Relaxed structures: Pm-3m CsPbBr3(110) on Fd-3m ZnCr2O4(110)

1 cell of CsPbBr3(110) on 1 of ZnCr2O4(110), with [001] along [1-10]; the film is strained by +0.3% and −0.9% in the plane and +0.8% along its normal. The learned potential PET-MAD placed the film on the substrate, for up to three pairs of terminations. DFT then relaxed up to 6 Å on each side of the interface, with the rest of the substrate held and the rest of the film rigid, and the same atoms of each slab alone.

The interface (15 Br, 28 Cr, 5 Cs, 56 O, 5 Pb and 14 Zn atoms), relaxed in r2SCAN+rVV10:
123
Lattice="5.899 0 0 0 8.2434 0 0 0 56" pbc="T T F"
O 0.013 5.864 7.444
O 0.001 2.295 7.845
Cr 0.004 4.18 7.878
Zn 0.002 7.149 8.863
O 1.529 0.111 9.178
O 4.374 0.111 9.176
Cr 4.558 1.937 9.249
O 1.392 3.936 9.217
O 4.508 3.94 9.212
Cr 1.342 1.935 9.252
Zn 2.95 4.939 9.468
O 2.952 1.991 10.359
Cr 2.953 8.187 10.442
O 5.898 2.176 10.62
Cr 0 4.127 10.707
O 0 6.064 10.744
O 2.95 6.27 10.763
Zn 2.949 3.043 12.076
O 1.359 4.211 12.117
O 4.539 4.211 12.116
Cr 1.462 6.216 12.099
Cr 4.438 6.215 12.1
O 1.643 8.156 12.084
O 4.256 8.156 12.084
Zn 0 0.934 12.152
O 0 6.109 13.427
O 2.95 6.256 13.427
Cr 2.95 0 13.567
Cr 0 4.122 13.567
O 2.95 1.987 13.708
O 0 2.135 13.708
O 1.615 0.074 15.042
O 4.284 0.074 15.042
Cr 1.475 2.061 15.042
Cr 4.424 2.061 15.042
O 1.334 4.048 15.042
O 4.565 4.048 15.042
Zn 2.95 5.152 15.042
Zn 0 7.213 15.042
O 2.95 1.987 16.376
O 0 2.135 16.376
Cr 2.95 0 16.517
Cr 0 4.122 16.517
O 0 6.109 16.657
O 2.95 6.256 16.657
Zn 0 1.03 17.992
Zn 2.95 3.091 17.992
O 1.334 4.196 17.992
O 4.565 4.196 17.992
Cr 1.475 6.183 17.992
Cr 4.424 6.183 17.992
O 1.615 8.17 17.992
O 4.284 8.17 17.992
O 0 6.109 19.326
O 2.95 6.256 19.326
Cr 2.95 0 19.466
Cr 0 4.122 19.466
O 2.95 1.987 19.607
O 0 2.135 19.607
O 1.615 0.074 20.941
O 4.284 0.074 20.941
Cr 1.475 2.061 20.941
Cr 4.424 2.061 20.941
O 1.334 4.048 20.941
O 4.565 4.048 20.941
Zn 2.95 5.152 20.941
Zn 0 7.213 20.941
O 2.95 1.987 22.276
O 0 2.135 22.276
Cr 2.95 0 22.416
Cr 0 4.122 22.416
O 0 6.109 22.557
O 2.95 6.256 22.557
Zn -0.001 0.989 23.896
Zn 2.95 3.027 23.906
O 1.35 4.188 23.874
O 4.549 4.19 23.888
Cr 1.473 6.2 23.88
Cr 4.43 6.2 23.878
O 1.629 8.168 23.9
O 4.272 8.166 23.889
O 0.003 6.083 25.207
O 2.955 6.272 25.212
Cr 0.01 4.109 25.296
Cr 2.965 0.017 25.473
O 0.003 2.128 25.502
O 2.97 1.998 25.577
Zn 2.999 4.954 26.521
O 1.382 4.011 26.728
O 1.588 0.087 26.849
O 4.365 0.098 26.791
Cr 1.437 1.98 26.857
Cr 4.496 1.994 26.886
O 4.632 4.082 26.851
Zn 0.007 7.221 26.87
O 0.022 2.244 28.148
Cr 0.146 4.22 28.113
O 0.414 6.003 28.411
Br 2.913 2.333 28.933
Pb 1.657 7.372 29.78
Br 5.101 7.732 31.015
Cs 5.351 2.958 31.324
Br 2.238 5.248 31.787
Br 2.31 1.382 32.94
Pb 2.291 3.828 34.645
Br 5.241 3.828 34.645
Cs 5.241 7.95 34.645
Br 2.291 1.767 36.741
Br 2.291 5.889 36.741
Cs 5.241 3.828 38.836
Pb 2.291 7.95 38.836
Br 5.241 7.95 38.836
Br 2.291 1.767 40.932
Br 2.291 5.889 40.932
Pb 2.291 3.828 43.027
Br 5.241 3.828 43.027
Cs 5.241 7.95 43.027
Br 2.29 1.319 44.769
Br 2.287 5.696 45.306
Cs 5.241 3.801 46.735
Br 5.24 8.09 46.921
Pb 2.293 0.079 47.312
Br 2.291 2.594 48.521

The strained slab of Pm-3m CsPbBr3(110) alone (15 Br, 5 Cs and 5 Pb atoms), relaxed in r2SCAN+rVV10:
25
Lattice="5.899 0 0 0 8.2434 0 0 0 33.6" pbc="T T F"
Br 2.3 2.548 7.144
Pb 2.3 0.034 8.36
Br 5.25 8.06 8.754
Cs 5.251 3.769 8.919
Br 2.299 5.67 10.318
Br 2.3 1.297 10.885
Pb 2.299 3.812 12.61
Br 5.248 3.812 12.61
Cs 5.248 7.934 12.61
Br 2.299 1.751 14.706
Br 2.299 5.873 14.706
Cs 5.248 3.812 16.801
Pb 2.299 7.934 16.801
Br 5.248 7.934 16.801
Br 2.299 1.751 18.896
Br 2.299 5.873 18.896
Pb 2.299 3.812 20.992
Br 5.248 3.812 20.992
Cs 5.248 7.934 20.992
Br 2.297 1.302 22.733
Br 2.295 5.679 23.271
Cs 5.248 3.784 24.7
Br 5.247 8.073 24.886
Pb 2.3 0.062 25.277
Br 2.298 2.577 26.486
